Relaxed crystal structures

Y2Pt2Tl (P4/mbm), relaxed in r2SCAN:
{"group": "P4/mbm", "cell": {"a": 7.846, "c": 3.612}, "sites": [["Y", "4g", 0.1709, 0.6709, 0], ["Pt", "4h", 0.3726, 0.8726, 0.5], ["Tl", "2b", 0, 0, 0.5]]}

LiY2Si2 (P4/mbm), relaxed in r2SCAN:
{"group": "P4/mbm", "cell": {"a": 7.167, "c": 4.195}, "sites": [["Y", "4g", 0.1787, 0.6787, 0], ["Si", "4h", 0.3827, 0.8827, 0.5], ["Li", "2b", 0, 0, 0.5]]}

Y2InGe2 (P4/mbm), relaxed in r2SCAN:
{"group": "P4/mbm", "cell": {"a": 7.366, "c": 4.204}, "sites": [["Y", "4g", 0.1786, 0.6786, 0], ["Ge", "4h", 0.3792, 0.8792, 0.5], ["In", "2b", 0, 0, 0.5]]}

Y2Rh2Cd (P4/mbm), relaxed in r2SCAN:
{"group": "P4/mbm", "cell": {"a": 7.493, "c": 3.725}, "sites": [["Y", "4g", 0.165, 0.665, 0], ["Rh", "4h", 0.3633, 0.8633, 0.5], ["Cd", "2b", 0, 0, 0.5]]}

Y2Os2Al (P4/mbm), no spin, relaxed in r2SCAN:
{"group": "P4/mbm", "cell": {"a": 6.777, "c": 4.457}, "sites": [["Y", "4g", 0.1775, 0.6775, 0], ["Os", "4h", 0.3738, 0.8738, 0.5], ["Al", "2b", 0, 0, 0.5]]}

Y2Ru2In (P4/mbm), relaxed in r2SCAN:
{"group": "P4/mbm", "cell": {"a": 7.062, "c": 4.256}, "sites": [["Y", "4g", 0.1783, 0.6783, 0], ["Ru", "4h", 0.3766, 0.8766, 0.5], ["In", "2b", 0, 0, 0.5]]}

Y2Ru2Al (P4/mbm), relaxed in r2SCAN:
{"group": "P4/mbm", "cell": {"a": 6.796, "c": 4.301}, "sites": [["Y", "4g", 0.176, 0.676, 0], ["Ru", "4h", 0.365, 0.865, 0.5], ["Al", "2b", 0, 0, 0.5]]}

Y2SnSi2 (P4/mbm), relaxed in r2SCAN:
{"group": "P4/mbm", "cell": {"a": 7.299, "c": 4.184}, "sites": [["Y", "4g", 0.1799, 0.6799, 0], ["Si", "4h", 0.3856, 0.8856, 0.5], ["Sn", "2b", 0, 0, 0.5]]}

La2YAu2 (P4/mbm), relaxed in r2SCAN:
{"group": "P4/mbm", "cell": {"a": 8.393, "c": 4.006}, "sites": [["La", "4g", 0.1659, 0.6659, 0], ["Au", "4h", 0.3678, 0.8678, 0.5], ["Y", "2b", 0, 0, 0.5]]}

La2YPd2 (P4/mbm), relaxed in r2SCAN:
{"group": "P4/mbm", "cell": {"a": 8.015, "c": 4.119}, "sites": [["La", "4g", 0.1698, 0.6698, 0], ["Pd", "4h", 0.3702, 0.8702, 0.5], ["Y", "2b", 0, 0, 0.5]]}

La2YGa2 (P4/mbm), relaxed in r2SCAN:
{"group": "P4/mbm", "cell": {"a": 7.855, "c": 4.652}, "sites": [["La", "4g", 0.1722, 0.6722, 0], ["Ga", "4h", 0.3816, 0.8816, 0.5], ["Y", "2b", 0, 0, 0.5]]}

La2YAl2 (P4/mbm), relaxed in r2SCAN:
{"group": "P4/mbm", "cell": {"a": 8.014, "c": 4.734}, "sites": [["La", "4g", 0.1734, 0.6734, 0], ["Al", "4h", 0.3821, 0.8821, 0.5], ["Y", "2b", 0, 0, 0.5]]}

La2YGa2 (P4/mbm), relaxed in PBEsol:
{"group": "P4/mbm", "cell": {"a": 7.734, "c": 4.573}, "sites": [["La", "4g", 0.1717, 0.6717, 0], ["Ga", "4h", 0.3801, 0.8801, 0.5], ["Y", "2b", 0, 0, 0.5]]}

Y3Au2 (P4/mbm), relaxed in PBEsol:
{"group": "P4/mbm", "cell": {"a": 8.047, "c": 3.762}, "sites": [["Y", "4g", 0.1626, 0.6626, 0], ["Au", "4h", 0.3678, 0.8678, 0.5], ["Y", "2b", 0, 0, 0.5]]}

LiY2Si2 (P4/mbm), relaxed in PBEsol:
{"group": "P4/mbm", "cell": {"a": 7.08, "c": 4.145}, "sites": [["Y", "4g", 0.1783, 0.6783, 0], ["Si", "4h", 0.3813, 0.8813, 0.5], ["Li", "2b", 0, 0, 0.5]]}
